Relaxed structures from a DFT study of an interstitial O2 molecule in amorphous In-Ga-Zn oxide (In:Ga:Zn = 1:2:1)

They can include metastable forms and reference structures, such as a clean host or a free molecule. Learned potentials proposed many of the starting structures, and made any amorphous part.

A periodic cell (Ga36In18O101Zn18, charge -2), relaxed in HSE06:
173
Lattice="12.8074 0 0 0 12.8074 0 0 0 12.8074" pbc="T T T"
O 11.455 2.562 0.026
O 2.723 11.739 0.096
O 11.546 10.158 0.232
Ga 1.294 5.691 0.326
O 4.013 8.405 0.347
O 10.183 12.736 0.256
O 8.661 2.424 0.483
Zn 5.85 9.36 0.548
In 4.738 5.989 0.606
Ga 8.437 12.109 0.58
O 6.884 6.53 0.749
O 8.589 10.254 0.74
O 2.681 1.839 0.786
Ga 11.03 5.715 0.77
O 5.617 11.323 0.754
O 0.471 12.646 0.82
O 11.166 7.614 0.938
O 5.696 1.508 1.222
O 1.115 9.218 1.213
O 2.725 6.122 1.385
O 12.693 5.372 1.486
Zn 11.924 1.264 1.573
In 4.264 2.914 1.632
O 9.553 5.044 1.594
Ga 2.078 0.386 1.726
In 12.563 10.866 1.943
Ga 9.299 3.227 2.025
O 5.272 4.655 2.111
Zn 8.13 6.307 2.141
O 7.9 12.697 2.21
In 2.719 8.035 2.274
O 6.508 8.995 2.334
Ga 8.217 9.544 2.41
In 5.763 12.518 2.553
O 3.517 12.574 2.717
O 10.756 2.375 2.77
O 9.086 7.939 2.793
Ga 10.902 7.94 2.758
O 11.359 12.432 2.866
O 0.855 1.219 3.014
O 7.948 2.978 3.247
Zn 0.466 5.662 3.284
Zn 9.492 12.716 3.324
O 11.518 9.552 3.35
O 3.348 9.695 3.38
O 3.331 2.768 3.503
O 4.526 7.152 3.509
O 1.008 11.43 3.579
Ga 5.51 5.528 3.663
O 8.907 10.632 3.784
O 7.321 5.838 3.906
Ga 1.561 2.64 3.954
O 0.279 3.912 3.984
O 11.773 6.853 3.957
O 1.774 6.962 4.036
In 5.238 9.081 4.045
Ga 2.813 11.366 3.954
O 5.839 1.071 4.242
O 6.071 11.016 4.192
O 10.142 4.57 4.323
Ga 12.625 12.751 4.259
Ga 11.423 3.111 4.369
Ga 7.497 1.742 4.561
Zn 8.291 4.282 4.676
Ga 10.533 10.227 4.811
O 8.973 0.73 5.015
O 4.652 4.897 5.131
Zn 3.376 6.392 5.065
O 12.011 1.475 5.231
In 4.063 1.682 5.183
Ga 7.637 10.415 5.23
Zn 7.903 7.004 5.348
In 0.382 7.934 5.303
O 6.857 8.628 5.432
O 3.595 12.322 5.412
Ga 10.993 5.771 5.464
O 11.467 11.657 5.513
O 1.929 2.139 5.68
O 7.284 3.095 5.911
O 9.686 6.949 6.047
O 1.461 9.542 5.965
O 11.659 9.146 6.136
O 9.216 9.8 6.113
Zn 5.171 11.43 6.143
O 11.318 3.984 6.208
O 4.458 9.562 6.249
O 0.981 12.248 6.249
O 12.514 6.342 6.395
In 10.507 0.632 6.6
Ga 0.027 10.685 6.649
O 7.027 11.498 6.572
Ga 0.74 1.255 6.819
O 3.909 7.122 6.791
In 5.671 4.342 6.904
O 6.951 6.043 6.877
O 4.559 2.576 6.981
Ga 10.114 8.46 6.982
Ga 2.859 8.922 7.127
Zn 2.724 12.167 7.193
O 12.22 3.751 7.295
In 5.831 8.021 7.277
Zn 7.765 2.384 7.692
O 9.677 2.205 7.762
O 2.045 4.835 7.844
Ga 0.288 5.348 7.825
O 12.186 0.897 7.945
Zn 2.897 3.109 7.893
O 2.243 1.202 8.047
O 9.691 12.139 8.035
O 1.814 7.659 8.076
Ga 7.902 11.908 8.076
O 2.591 10.445 8.273
O 4.612 12.139 8.276
Ga 3.182 6.248 8.365
O 12.611 10.394 8.538
O 4.707 5.141 8.621
Ga 7.921 5.879 8.573
Zn 10.591 3.672 8.652
O 7.24 3.992 8.711
O 9.753 5.496 8.67
O 7.44 7.745 8.681
O 7.456 0.781 8.828
O 10.129 8.567 8.783
O 4.748 8.823 8.898
Ga 4.284 10.592 9.223
Zn 9.523 0.952 9.327
O 12.523 6.157 9.352
In 3.658 0.787 9.54
O 7.22 10.939 9.505
Ga 11.268 9.749 9.653
Ga 1.286 10.723 9.701
Zn 12.472 1.375 9.774
O 12.031 3.27 9.877
O 3.51 2.837 9.976
In 1.124 7.479 10.126
In 8.059 9.173 10.073
O 3.075 6.661 10.221
In 10.618 6.667 10.193
O 2.373 12.113 10.263
Zn 6.694 12.67 10.399
Ga 7.88 3.762 10.487
O 9.277 2.654 10.588
In 4.869 4.368 10.572
O 7.917 5.603 10.59
O 10.82 0.577 10.716
O 11.903 8.429 10.83
O 1.786 9.346 10.827
O 10 10.513 10.779
In 4.508 8.099 10.889
O 4.428 10.337 11.048
O 12.787 11.469 11.028
O 4.96 0.366 11.12
O 1.031 1.412 11.186
O 5.412 6.222 11.434
O 9.096 7.791 11.402
O 6.454 3.127 11.451
Ga 12.091 3.785 11.578
O 6.566 8.607 11.571
Ga 11.079 11.772 11.704
In 2.392 2.821 11.788
O 11.049 5.329 11.806
Ga 7.299 6.851 11.812
Ga 1.303 12.528 11.838
O 7.65 0.288 12.035
O 1.023 4.317 11.979
Ga 9.985 1.7 12.081
O 0.865 7.172 12.214
Ga 4.465 11.81 12.234
O 3.944 4.096 12.541
Zn 9.862 9.193 12.513
Zn 2.527 9.738 12.59
Ga 12.584 8.568 12.699
Ga 6.939 1.876 12.769

A periodic cell (Ga36In18O99Zn18), relaxed in r2SCAN:
171
Lattice="12.8074 0 0 0 12.8074 0 0 0 12.8074" pbc="T T T"
O 2.696 11.773 0.08
O 10.193 0.012 0.249
Ga 1.329 5.628 0.343
O 11.473 10.125 0.314
O 8.598 2.502 0.379
O 3.98 8.45 0.357
Zn 5.837 9.403 0.521
Ga 8.431 12.163 0.569
In 4.769 5.963 0.651
O 6.92 6.471 0.741
O 8.549 10.307 0.735
O 5.609 11.351 0.728
O 2.615 1.869 0.798
Ga 11.062 5.635 0.795
O 0.422 12.641 0.801
O 11.176 7.533 0.973
O 5.663 1.514 1.186
O 1.092 9.238 1.245
Zn 11.829 1.194 1.415
O 2.748 6.077 1.417
O 12.728 5.229 1.485
Ga 2.034 0.392 1.707
In 4.226 2.915 1.651
O 9.633 5.039 1.786
Ga 9.227 3.206 1.947
In 12.555 10.839 1.968
O 5.323 4.613 2.145
Zn 8.126 6.293 2.151
In 2.712 8.023 2.25
O 7.885 12.751 2.198
O 6.476 8.972 2.296
Ga 8.171 9.562 2.391
In 5.73 12.534 2.525
O 10.73 2.362 2.625
Ga 10.835 7.915 2.743
O 3.48 12.595 2.704
O 9.031 7.952 2.801
O 11.308 12.382 2.849
O 0.805 1.214 3.014
O 8.009 2.996 3.288
Zn 0.47 5.595 3.272
Zn 9.453 12.66 3.322
O 3.318 9.694 3.376
O 3.295 2.806 3.528
O 4.52 7.123 3.523
O 11.626 9.407 3.489
O 0.978 11.422 3.618
Ga 5.521 5.494 3.703
O 8.938 10.611 3.774
O 7.369 5.771 3.93
O 11.636 6.698 3.888
Ga 2.796 11.375 3.941
Ga 1.532 2.621 3.964
O 1.71 6.949 3.998
In 5.218 9.08 4.019
O 0.22 3.891 4.085
O 6.077 11.025 4.147
O 5.805 1.095 4.203
Ga 11.419 2.97 4.2
Ga 12.574 12.753 4.207
Ga 7.475 1.719 4.545
Zn 8.343 4.246 4.749
Ga 10.528 10.202 4.858
O 8.951 0.702 4.998
O 10.286 4.209 5.042
Zn 3.328 6.383 5.049
In 0.237 7.999 5.093
O 11.941 1.466 5.179
In 4.046 1.687 5.201
O 4.619 4.91 5.169
Ga 7.63 10.437 5.209
Zn 7.862 7.022 5.316
Ga 10.937 5.847 5.449
O 6.859 8.652 5.388
O 3.579 12.318 5.402
O 11.498 11.634 5.521
O 1.897 2.101 5.686
O 7.241 3.064 5.899
O 9.641 6.99 6.038
O 1.411 9.463 5.953
Zn 5.169 11.436 6.077
O 11.61 9.093 6.212
O 4.454 9.56 6.231
O 9.185 9.85 6.16
O 12.523 6.205 6.265
O 1.022 12.155 6.379
O 7.011 11.553 6.526
In 10.489 0.644 6.567
Ga 0.015 10.624 6.686
O 6.898 6.075 6.845
O 3.802 7.157 6.807
Ga 0.824 1.149 6.858
In 5.669 4.314 6.919
O 4.52 2.569 7.021
Ga 10.01 8.485 7.06
Ga 2.813 8.863 7.065
In 5.829 8.042 7.244
Zn 2.784 12.074 7.221
O 9.696 2.282 7.698
Zn 7.763 2.375 7.657
O 2.02 4.857 7.818
O 12.167 1.064 7.885
Zn 2.841 3.117 7.909
Ga 0.537 5.951 7.851
Ga 7.893 11.92 8.04
O 9.691 12.16 8.021
O 2.266 1.196 8.069
O 1.642 7.54 8.087
O 4.605 12.114 8.25
O 2.635 10.318 8.287
Ga 3.231 6.216 8.399
Ga 7.911 5.926 8.516
O 7.262 4.019 8.638
O 4.75 5.169 8.637
O 9.755 5.548 8.607
O 7.545 7.823 8.564
O 12.638 10.365 8.574
O 7.468 0.802 8.814
Zn 10.415 3.71 8.795
O 10.149 8.589 8.855
O 4.798 8.753 8.925
Ga 4.379 10.538 9.181
Zn 9.509 0.973 9.271
O 12.472 6.195 9.408
In 3.689 0.792 9.529
O 7.16 10.952 9.455
Zn 12.467 1.431 9.729
O 12.032 3.347 9.73
Ga 11.304 9.775 9.729
Ga 1.338 10.681 9.696
O 3.471 2.86 9.963
In 8.044 9.204 10.066
O 3.052 6.642 10.226
In 10.554 6.706 10.216
O 2.329 12.135 10.236
In 1.101 7.466 10.278
Ga 7.818 3.812 10.437
Zn 6.69 12.664 10.379
O 9.287 2.769 10.488
O 7.895 5.661 10.528
In 4.803 4.402 10.6
O 10.798 0.63 10.666
O 1.864 9.33 10.848
O 9.976 10.552 10.797
In 4.457 8.125 10.94
O 11.909 8.444 10.913
O 4.458 10.376 11.018
O 4.977 0.412 11.127
O 12.746 11.41 11.051
O 0.943 1.426 11.185
O 6.411 3.145 11.391
O 9.073 7.817 11.432
Ga 12.094 3.836 11.465
O 5.393 6.247 11.462
O 6.553 8.629 11.574
Ga 11.052 11.835 11.686
In 2.355 2.81 11.776
O 11.006 5.333 11.806
Ga 7.286 6.874 11.808
Ga 1.257 12.528 11.804
O 1.028 4.373 11.861
O 7.678 0.326 11.985
Ga 9.948 1.78 11.999
Ga 4.446 11.833 12.21
O 0.878 7.176 12.337
Zn 9.813 9.245 12.507
O 3.91 4.097 12.567
Zn 2.487 9.779 12.641
Ga 6.867 1.883 12.699
O 11.43 2.624 12.734
Ga 12.531 8.548 12.78
